Relaxed structures from a DFT study of CpH adsorbed on Si-terminated TaSi2(10-12)

They can include metastable forms and reference structures, such as a clean host or a free molecule. Learned potentials proposed many of the starting structures, and made any amorphous part.

A slab (C5H6Si60Ta27), relaxed in rev-vdW-DF2 with the first 45 atoms held:
98
Lattice="14.3049 0 0 -4.6427 10.6756 0 0 0 25" pbc="T T F"
Si 10.787 1.638 6
Si 6.519 2.264 6.038
Si -0.298 5.197 6
Si 9.74 5.822 6.038
Si 2.923 8.755 6
Si -1.344 9.381 6.038
Si 13.721 0.529 6.488
Si 2.636 4.087 6.488
Si 5.857 7.646 6.488
Ta 8.317 0.564 6.88
Si 4.068 1.101 6.86
Ta 11.538 4.123 6.88
Si 7.289 4.66 6.86
Ta 0.454 7.681 6.88
Si 10.509 8.218 6.86
Ta 0.257 3.004 7.31
Ta 3.478 6.563 7.31
Ta 6.698 10.121 7.31
Ta 1.67 0.107 7.74
Ta 4.891 3.665 7.74
Ta 8.112 7.224 7.74
Si 9.069 3.049 7.759
Si -2.015 6.607 7.759
Si 1.205 10.166 7.759
Si 12.182 1.921 8.132
Si 1.098 5.48 8.132
Si 4.319 9.038 8.132
Si 6.761 2.045 8.581
Si 2.493 2.671 8.62
Si 9.981 5.604 8.581
Si 5.714 6.229 8.62
Si -1.103 9.162 8.581
Si 8.935 9.788 8.62
Si 9.695 0.936 9.069
Si -1.389 4.494 9.069
Si 1.831 8.053 9.069
Si 0.042 1.508 9.442
Si 3.263 5.067 9.442
Si 6.483 8.625 9.442
Ta 4.291 0.971 9.461
Ta 7.512 4.53 9.461
Ta 10.733 8.088 9.461
Ta 10.536 3.411 9.891
Ta -0.548 6.97 9.891
Ta 2.672 10.528 9.891
Ta 11.946 0.514 10.295
Si 5.055 3.455 10.309
Ta 0.875 4.069 10.3
Si 8.269 7 10.304
Ta 4.088 7.621 10.284
Si -2.808 10.563 10.32
Si 8.186 2.323 10.68
Si 11.4 5.884 10.69
Si 0.305 9.446 10.689
Si 12.775 3.088 11.171
Si 5.934 6.026 11.245
Si 1.686 6.638 11.16
Si 9.13 9.561 11.216
Si 4.922 10.189 11.165
Si 2.687 2.446 11.346
Si 8.885 4.926 11.71
Si -2.23 8.477 11.725
Si 5.61 1.363 11.833
Ta 0.262 1.405 12.019
Ta 3.513 5.01 11.99
Ta 6.731 8.52 12.024
Si 10.413 1.921 12.197
Si -0.696 5.472 12.199
Si 2.567 9.028 12.207
Ta 3.288 0.185 12.44
Ta 6.582 3.798 12.355
Ta 9.765 7.339 12.373
Ta 7.949 0.928 12.798
Ta 11.139 4.477 12.838
Ta 0.049 8.012 12.791
Si 12.208 0.264 12.937
Si 1.097 3.842 12.938
Si 4.347 7.392 12.929
Si 7.37 6.222 13.239
Si -3.829 9.769 13.219
Si 4.238 2.867 13.258
Si 12.731 2.62 13.575
Si 8.885 3.303 13.605
Si 1.701 6.218 13.57
Si -2.201 6.86 13.617
Si 4.918 9.77 13.57
Si 1.03 10.36 13.647
H 1.845 1.307 14.903
C 2.922 1.176 14.981
C 3.887 2.328 15.072
C -1.08 10.659 15.192
H -1.566 9.69 15.297
C 5.042 0.206 15.412
H 6.071 2.179 15.503
H 3.479 3.199 15.607
C 5.116 1.703 15.775
H 0.846 10.213 16.163
H 4.986 1.812 16.867

A slab (C5H6Si60Ta27), relaxed in rev-vdW-DF2 with the first 45 atoms held:
98
Lattice="14.3049 0 0 -4.6427 10.6756 0 0 0 25" pbc="T T F"
Si 10.787 1.638 6
Si 6.519 2.264 6.038
Si -0.298 5.197 6
Si 9.74 5.822 6.038
Si 2.923 8.755 6
Si -1.344 9.381 6.038
Si 13.721 0.529 6.488
Si 2.636 4.087 6.488
Si 5.857 7.646 6.488
Ta 8.317 0.564 6.88
Si 4.068 1.101 6.86
Ta 11.538 4.123 6.88
Si 7.289 4.66 6.86
Ta 0.454 7.681 6.88
Si 10.509 8.218 6.86
Ta 0.257 3.004 7.31
Ta 3.478 6.563 7.31
Ta 6.698 10.121 7.31
Ta 1.67 0.107 7.74
Ta 4.891 3.665 7.74
Ta 8.112 7.224 7.74
Si 9.069 3.049 7.759
Si -2.015 6.607 7.759
Si 1.205 10.166 7.759
Si 12.182 1.921 8.132
Si 1.098 5.48 8.132
Si 4.319 9.038 8.132
Si 6.761 2.045 8.581
Si 2.493 2.671 8.62
Si 9.981 5.604 8.581
Si 5.714 6.229 8.62
Si -1.103 9.162 8.581
Si 8.935 9.788 8.62
Si 9.695 0.936 9.069
Si -1.389 4.494 9.069
Si 1.831 8.053 9.069
Si 0.042 1.508 9.442
Si 3.263 5.067 9.442
Si 6.483 8.625 9.442
Ta 4.291 0.971 9.461
Ta 7.512 4.53 9.461
Ta 10.733 8.088 9.461
Ta 10.536 3.411 9.891
Ta -0.548 6.97 9.891
Ta 2.672 10.528 9.891
Ta 11.948 0.522 10.306
Si 5.046 3.439 10.319
Ta 0.859 4.071 10.307
Si 8.263 6.982 10.31
Ta 4.084 7.623 10.3
Si -2.825 10.573 10.31
Si 8.178 2.32 10.697
Si 11.399 5.902 10.681
Si 0.314 9.444 10.692
Si 12.787 3.138 11.201
Si 5.924 6.001 11.247
Si 1.691 6.632 11.168
Si 9.156 9.569 11.219
Si 4.923 10.198 11.185
Si 2.695 2.463 11.266
Si 5.642 1.358 11.706
Si -2.197 8.504 11.67
Si 8.88 4.908 11.779
Ta 0.274 1.408 12.027
Ta 3.505 4.962 12.024
Ta 6.725 8.504 12.017
Si 10.385 1.951 12.219
Si -0.699 5.483 12.221
Si 2.537 9.019 12.194
Ta 3.316 0.236 12.381
Ta 6.544 3.78 12.406
Ta 9.766 7.364 12.364
Ta 7.894 0.871 12.803
Ta 11.157 4.542 12.844
Ta 0.054 8.035 12.838
Si 12.271 0.116 12.923
Si 4.363 7.33 12.945
Si 1.109 3.822 12.954
Si 4.165 2.669 13.238
Si 7.339 6.228 13.249
Si -3.72 9.78 13.227
Si 12.571 2.363 13.587
Si 1.682 6.203 13.569
Si -2.219 6.987 13.564
Si 4.806 9.662 13.571
Si 0.987 10.418 13.602
Si 8.808 3.147 13.705
C 11.889 4.234 15.294
C 10.541 4.552 15.312
H 10.444 1.237 15.361
C 12.102 2.738 15.415
H -1.602 4.952 15.413
H 10.148 5.562 15.42
C 9.673 3.332 15.451
C 10.691 2.21 15.813
H 12.888 2.459 16.132
H 8.891 3.45 16.218
H 10.673 2.071 16.907

A slab (C5H6Si60Ta27), relaxed in rev-vdW-DF2 with the first 45 atoms held:
98
Lattice="14.3049 0 0 -4.6427 10.6756 0 0 0 25" pbc="T T F"
Si 10.787 1.638 6
Si 6.519 2.264 6.038
Si -0.298 5.197 6
Si 9.74 5.822 6.038
Si 2.923 8.755 6
Si -1.344 9.381 6.038
Si 13.721 0.529 6.488
Si 2.636 4.087 6.488
Si 5.857 7.646 6.488
Ta 8.317 0.564 6.88
Si 4.068 1.101 6.86
Ta 11.538 4.123 6.88
Si 7.289 4.66 6.86
Ta 0.454 7.681 6.88
Si 10.509 8.218 6.86
Ta 0.257 3.004 7.31
Ta 3.478 6.563 7.31
Ta 6.698 10.121 7.31
Ta 1.67 0.107 7.74
Ta 4.891 3.665 7.74
Ta 8.112 7.224 7.74
Si 9.069 3.049 7.759
Si -2.015 6.607 7.759
Si 1.205 10.166 7.759
Si 12.182 1.921 8.132
Si 1.098 5.48 8.132
Si 4.319 9.038 8.132
Si 6.761 2.045 8.581
Si 2.493 2.671 8.62
Si 9.981 5.604 8.581
Si 5.714 6.229 8.62
Si -1.103 9.162 8.581
Si 8.935 9.788 8.62
Si 9.695 0.936 9.069
Si -1.389 4.494 9.069
Si 1.831 8.053 9.069
Si 0.042 1.508 9.442
Si 3.263 5.067 9.442
Si 6.483 8.625 9.442
Ta 4.291 0.971 9.461
Ta 7.512 4.53 9.461
Ta 10.733 8.088 9.461
Ta 10.536 3.411 9.891
Ta -0.548 6.97 9.891
Ta 2.672 10.528 9.891
Ta 11.946 0.513 10.297
Si 5.063 3.465 10.308
Ta 0.868 4.074 10.299
Si 8.269 7.003 10.307
Ta 4.088 7.624 10.291
Si -2.832 10.551 10.293
Si 8.184 2.328 10.687
Si 11.399 5.885 10.693
Si 0.322 9.436 10.682
Si 12.782 3.08 11.167
Si 1.689 6.638 11.167
Si 4.916 10.191 11.168
Si 2.677 2.462 11.277
Si 5.934 6.026 11.255
Si 9.133 9.576 11.258
Si 8.877 4.928 11.715
Si -2.226 8.466 11.708
Si 5.633 1.372 11.822
Ta 0.29 1.406 12.024
Ta 3.513 4.995 11.998
Ta 6.731 8.523 12.024
Si 10.411 1.921 12.191
Si -0.687 5.472 12.213
Si 2.544 9.055 12.233
Ta 3.303 0.198 12.316
Ta 6.564 3.796 12.37
Ta 9.76 7.347 12.382
Ta 7.949 0.928 12.804
Ta 11.142 4.471 12.833
Ta 0.042 8.014 12.798
Si 12.202 0.264 12.938
Si 1.132 3.83 12.94
Si 4.334 7.386 12.937
Si 7.371 6.226 13.245
Si -3.714 9.788 13.227
Si 4.127 2.787 13.259
Si 12.755 2.63 13.568
Si 8.89 3.309 13.601
Si 1.689 6.216 13.573
Si -2.212 6.874 13.618
Si 4.902 9.752 13.57
Si 0.937 10.373 13.649
H 3.099 0.362 15.015
C 3.992 2.415 15.194
C 5.291 0.393 15.494
C 3.846 0.934 15.599
H 3.193 3.069 15.575
C 5.372 2.733 15.674
C 6.097 1.598 15.824
H 5.753 3.749 15.792
H 7.152 1.56 16.102
H 0.847 10.193 16.132
H 3.524 0.888 16.657

A slab (C5H6Si60Ta27), relaxed in rev-vdW-DF2 with the first 45 atoms held:
98
Lattice="14.3049 0 0 -4.6427 10.6756 0 0 0 25" pbc="T T F"
Si 10.787 1.638 6
Si 6.519 2.264 6.038
Si -0.298 5.197 6
Si 9.74 5.822 6.038
Si 2.923 8.755 6
Si -1.344 9.381 6.038
Si 13.721 0.529 6.488
Si 2.636 4.087 6.488
Si 5.857 7.646 6.488
Ta 8.317 0.564 6.88
Si 4.068 1.101 6.86
Ta 11.538 4.123 6.88
Si 7.289 4.66 6.86
Ta 0.454 7.681 6.88
Si 10.509 8.218 6.86
Ta 0.257 3.004 7.31
Ta 3.478 6.563 7.31
Ta 6.698 10.121 7.31
Ta 1.67 0.107 7.74
Ta 4.891 3.665 7.74
Ta 8.112 7.224 7.74
Si 9.069 3.049 7.759
Si -2.015 6.607 7.759
Si 1.205 10.166 7.759
Si 12.182 1.921 8.132
Si 1.098 5.48 8.132
Si 4.319 9.038 8.132
Si 6.761 2.045 8.581
Si 2.493 2.671 8.62
Si 9.981 5.604 8.581
Si 5.714 6.229 8.62
Si -1.103 9.162 8.581
Si 8.935 9.788 8.62
Si 9.695 0.936 9.069
Si -1.389 4.494 9.069
Si 1.831 8.053 9.069
Si 0.042 1.508 9.442
Si 3.263 5.067 9.442
Si 6.483 8.625 9.442
Ta 4.291 0.971 9.461
Ta 7.512 4.53 9.461
Ta 10.733 8.088 9.461
Ta 10.536 3.411 9.891
Ta -0.548 6.97 9.891
Ta 2.672 10.528 9.891
Ta 11.961 0.51 10.302
Si 5.045 3.44 10.305
Ta 0.866 4.062 10.286
Si 8.274 7.004 10.311
Ta 4.08 7.635 10.296
Si -2.816 10.579 10.308
Si 8.181 2.325 10.69
Si 11.39 5.886 10.696
Si 0.325 9.439 10.674
Si 2.705 2.466 11.248
Si 12.773 3.075 11.167
Si 5.897 5.995 11.199
Si 1.698 6.631 11.162
Si 4.911 10.207 11.172
Si 9.137 9.564 11.373
Si 5.669 1.366 11.706
Si 8.853 4.909 11.723
Si -2.242 8.479 11.757
Ta 0.292 1.431 12.018
Ta 3.503 4.96 12.025
Ta 6.702 8.521 12.011
Si 10.388 1.926 12.21
Si -0.666 5.487 12.231
Si 2.547 9.039 12.196
Ta 3.368 0.239 12.345
Ta 6.542 3.779 12.373
Ta 9.707 7.287 12.43
Ta 7.918 0.918 12.836
Ta 11.131 4.478 12.821
Ta 0.081 8.049 12.792
Si 12.165 0.295 12.94
Si 1.118 3.834 12.928
Si 4.347 7.38 12.937
Si 4.153 2.665 13.232
Si 7.232 6.207 13.194
Si -3.531 9.938 13.289
Si 12.792 2.685 13.581
Si 8.879 3.309 13.625
Si 1.692 6.218 13.565
Si -2.254 6.912 13.61
Si 4.865 9.735 13.575
Si 1.018 10.419 13.607
H 8.378 8.745 14.679
C 9.332 8.275 14.915
C -3.676 9.048 14.996
C -2.65 7.896 15.268
C 9.473 7.009 15.41
H 8.663 6.288 15.529
H -1.752 8.241 15.795
H -3.682 9.784 15.826
H 11.23 5.832 16.023
C 10.824 6.855 16.047
H 10.724 7.147 17.114
